Relaxed surfaces of ScVO4 (C2/m)

Miller indices refer to the conventional cell with roughly a = 12.5 Å, b = 3.8 Å, c = 6.7 Å, beta = 107.0°. A slab's termination, or an adsorbate's site, needn't be the most stable one. Unless it was free, the lattice is the bulk crystal's, which may come from another functional.

A (001) slab (16 O, 4 Sc and 4 V atoms), relaxed in r2SCAN+rVV10 with the first 10 atoms held:
24
Lattice="3.7279 0 0 -1.8639 6.2093 0 0 0 26.0197" pbc="T T F"
V 1.864 4.465 11.563
Sc 0 1.93 11.703
O 0 4.111 11.766
O 1.864 6.097 12.022
O 1.864 2.512 12.107
O 0 1.795 13.912
O 1.864 4.418 13.998
O 1.864 0.195 14.254
Sc 1.864 2.377 14.316
V 1.864 6.051 14.457
O 0 0.209 7.437
O 0 3.72 7.45
O 1.864 2.162 7.793
Sc 1.864 4.337 7.867
V 0 1.795 8.027
O 0 1.693 9.68
O 1.864 4.477 9.9
O 1.864 6.038 16.12
O 1.864 2.613 16.34
V 1.864 2.511 17.993
O 0 2.144 18.226
Sc 1.864 6.179 18.153
O 1.864 0.586 18.57
O 1.864 4.097 18.582

A (001) slab (24 O, 6 Sc and 6 V atoms), relaxed in r2SCAN+rVV10 with the first 16 atoms held:
36
Lattice="3.7279 0 0 -1.8639 6.2093 0 0 0 32.4819" pbc="T T F"
O 1.864 6.097 12.022
O 1.864 2.512 12.107
O 0 1.795 13.912
O 1.864 4.418 13.998
O 1.864 0.195 14.254
Sc 1.864 2.377 14.316
V 1.864 6.051 14.457
O 1.864 6.048 16.112
O 1.864 2.564 16.37
V 1.864 2.562 18.025
Sc 0 0.027 18.165
O 0 2.208 18.228
O 1.864 4.194 18.484
O 1.864 0.609 18.57
O 1.864 6.101 20.374
O 1.864 2.515 20.46
O 0 0.215 7.432
O 0 3.723 7.44
O 1.864 2.167 7.795
Sc 1.864 4.339 7.855
V 0 1.8 8.025
O 0 1.699 9.679
O 1.864 4.492 9.885
V 1.864 4.472 11.547
Sc 0 1.931 11.704
O 0 4.118 11.745
O 0 4.495 20.737
Sc 1.864 0.472 20.778
V 1.864 4.141 20.935
O 1.864 4.12 22.597
O 1.864 0.705 22.803
V 1.864 0.603 24.456
Sc 1.864 4.273 24.627
O 0 0.237 24.687
O 1.864 2.188 25.049
O 0 4.89 25.042
